Relaxed point defects in MnFeCo2 (P4/mmm)

Each is one defect in a periodic cell, named by the atoms that it adds and removes. Nearby atoms may have rearranged, and its site needn't be the most stable one. Unless it was free, the lattice is the bulk crystal's, which may come from another functional.

Pt in place of one Mn atom (Co32Fe16Mn15Pt, net moment 145.1 μB), relaxed in r2SCAN:
64
Lattice="0 8.0458 -5.6765 8.0458 0 -5.6765 0 -8.0458 -5.6765" pbc="T T T"
Co 6.021 0.002 -15.594
Fe 6.033 -2.015 -14.181
Mn 4.027 0.002 -14.19
Fe 6.033 2.019 -14.181
Co 6.038 -4.023 -12.77
Co 4.025 -2.01 -12.77
Co 6.037 0.002 -12.771
Co 4.025 2.014 -12.77
Co 6.038 4.027 -12.77
Fe 6.022 -6.016 -11.352
Mn 4.027 -4.021 -11.352
Fe 2.032 -2.026 -11.352
Fe 6.038 -2.009 -11.352
Pt 0.004 0.002 -11.352
Mn 4.038 0.002 -11.352
Fe 2.032 2.03 -11.352
Fe 6.038 2.013 -11.352
Mn 4.027 4.025 -11.352
Fe 6.022 6.02 -11.352
Co 4.029 -6.032 -9.933
Co 2.016 -4.018 -9.933
Co 6.038 -4.023 -9.933
Co 0.004 -2.027 -9.918
Co 4.025 -2.01 -9.933
Co 2.033 0.002 -9.917
Co 6.037 0.002 -9.932
Co 0.004 2.031 -9.917
Co 4.025 2.014 -9.933
Co 2.016 4.023 -9.933
Co 6.038 4.027 -9.933
Co 4.029 6.036 -9.933
Fe 2.021 -6.027 -8.522
Mn 0.004 -4.021 -8.513
Mn 4.027 -4.021 -8.513
Fe 2.021 -2.015 -8.505
Fe 6.033 -2.015 -8.522
Mn 0.004 0.002 -8.49
Mn 4.027 0.002 -8.513
Fe 2.021 2.019 -8.505
Fe 6.033 2.019 -8.522
Mn 0.004 4.025 -8.513
Mn 4.027 4.025 -8.513
Fe 2.021 6.031 -8.522
Co 2.033 -8.044 -7.109
Co 0.004 -6.015 -7.109
Co 2.016 -4.023 -7.094
Co 0.004 -2.01 -7.094
Co 4.029 -2.01 -7.093
Co 2.016 0.002 -7.094
Co 6.021 0.002 -7.109
Co 0.004 2.015 -7.094
Co 4.029 2.014 -7.093
Co 2.016 4.027 -7.093
Mn 0.004 -4.01 -5.675
Fe 2.015 -2.009 -5.675
Mn 0.004 0.002 -5.675
Mn 4.016 0.002 -5.675
Fe 2.015 2.013 -5.675
Mn 0.004 4.014 -5.675
Co 0.004 -2.01 -4.256
Co 2.016 0.002 -4.256
Co 0.004 2.015 -4.256
Mn 0.004 0.002 -2.86
Co 0.004 -2.026 -1.433

Pt in place of one Fe atom (Co32Fe15Mn16Pt, net moment 144.5 μB), relaxed in r2SCAN:
64
Lattice="0 8.0458 -5.6765 8.0458 0 -5.6765 0 -8.0458 -5.6765" pbc="T T T"
Co 6.038 0.002 -15.61
Co 8.015 2.014 -15.586
Fe 6.038 -2.009 -14.19
Mn 8.043 -0.005 -14.18
Fe 6.038 2.014 -14.19
Mn 8.043 4.032 -14.179
Co 6.038 -4.02 -12.77
Co 4.027 -2.01 -12.77
Co 6.038 0.002 -12.77
Co 4.061 2.014 -12.794
Co 6.039 4.026 -12.77
Mn 4.027 -4.02 -11.352
Mn 8.037 -4.008 -11.352
Fe 6.038 -2.009 -11.352
Mn 4.039 -0.01 -11.352
Pt 2.016 2.014 -11.351
Fe 6.052 2.014 -11.352
Mn 4.039 4.037 -11.352
Fe 6.038 6.036 -11.352
Mn 8.037 8.036 -11.352
Co 4.024 -6.032 -9.933
Co 2.015 -4.023 -9.933
Co 6.038 -4.02 -9.933
Co 0.003 -2.01 -9.933
Co 4.027 -2.01 -9.933
Co 2.015 -0.032 -9.909
Co 6.039 0.002 -9.933
Co 4.062 2.014 -9.909
Co 6.039 4.026 -9.933
Co 2.015 4.06 -9.909
Co 4.027 6.037 -9.933
Mn 4.034 -4.013 -8.524
Fe 2.015 -2.009 -8.513
Fe 6.038 -2.009 -8.513
Mn 4.034 -0.005 -8.503
Mn 8.043 -0.005 -8.524
Fe 2.015 2.014 -8.494
Fe 6.038 2.014 -8.513
Mn 4.034 4.032 -8.503
Mn 8.043 4.032 -8.524
Fe 2.015 6.037 -8.513
Mn 4.034 8.041 -8.524
Co 2.015 -3.986 -7.117
Co 0.003 -2.009 -7.094
Co 4.027 -2.009 -7.094
Co 2.015 0.005 -7.093
Co 6.038 0.002 -7.094
Co 0.006 2.014 -7.094
Co 4.024 2.014 -7.093
Co 8.015 2.014 -7.117
Co 2.015 4.023 -7.093
Co 0.003 6.036 -7.094
Co 2.015 8.014 -7.117
Fe 2.015 -1.996 -5.675
Mn 0.003 0.002 -5.675
Mn 4.027 0.002 -5.675
Fe 2.015 2.014 -5.675
Fe 6.025 2.014 -5.675
Mn 0.003 4.025 -5.675
Fe 2.015 6.023 -5.675
Co 0.003 -2.009 -4.256
Co 2.015 0.005 -4.257
Co 0.006 2.014 -4.257
Fe 2.015 2.014 -2.857

Pt in place of one Co atom (Co31Fe16Mn16Pt, net moment 145.2 μB), relaxed in r2SCAN:
64
Lattice="0 8.0458 -5.6765 8.0458 0 -5.6765 0 -8.0458 -5.6765" pbc="T T T"
Co 6.039 0.004 -15.609
Fe 5.975 2.014 -14.142
Co 4.027 -2.009 -12.771
Co 6.034 -0.002 -12.765
Co 4.027 2.014 -12.771
Co 6.034 4.029 -12.765
Mn 4.026 -4.015 -11.348
Fe 2.02 -2.01 -11.349
Fe 6.034 -2.009 -11.349
Mn 4.028 -0.004 -11.348
Fe 6.044 2.014 -11.346
Mn 4.028 4.031 -11.348
Fe 6.034 6.036 -11.349
Co 2.015 -4.021 -9.933
Co 6.039 -4.022 -9.932
Co 4.027 -2.009 -9.932
Co 2.014 0.004 -9.932
Co 6.038 0.003 -9.933
Pt 0.004 2.014 -9.932
Co 4.035 2.014 -9.932
Co 2.014 4.024 -9.932
Co 6.038 4.024 -9.933
Co 4.027 6.037 -9.932
Mn 0.004 -4.023 -8.516
Mn 4.026 -4.015 -8.517
Fe 2.02 -2.01 -8.516
Fe 6.034 -2.009 -8.516
Mn 0.004 -0.056 -8.475
Mn 4.028 -0.004 -8.517
Fe 2.079 2.014 -8.466
Fe 6.044 2.014 -8.519
Mn 4.028 4.031 -8.517
Fe 2.02 6.037 -8.516
Fe 6.034 6.036 -8.516
Mn 4.026 8.042 -8.517
Co 0.004 -6.032 -7.092
Co 2.02 -4.017 -7.1
Co 0.004 -2.009 -7.094
Co 4.027 -2.009 -7.094
Co 2.02 -0.002 -7.088
Co 6.034 -0.002 -7.1
Co 0.004 2.014 -7.096
Co 4.027 2.014 -7.094
Co 2.02 4.029 -7.088
Co 6.034 4.029 -7.1
Co 0.004 6.037 -7.094
Co 2.02 8.044 -7.1
Fe 2.079 -6.032 -5.723
Mn 0.004 -3.963 -5.713
Fe 2.02 -2.009 -5.673
Mn 0.004 0.005 -5.672
Mn 4.026 -0.004 -5.672
Fe 2.009 2.014 -5.67
Fe 5.975 2.014 -5.723
Mn 0.004 4.023 -5.672
Mn 0.004 7.99 -5.713
Co 0.004 -1.999 -4.256
Co 2.015 0.003 -4.256
Co 0.004 2.014 -4.256
Co 4.019 2.014 -4.256
Co 0.004 6.026 -4.256
Mn 0.004 -3.963 -2.799
Mn 0.004 0.005 -2.84
Fe 2.009 2.014 -2.842
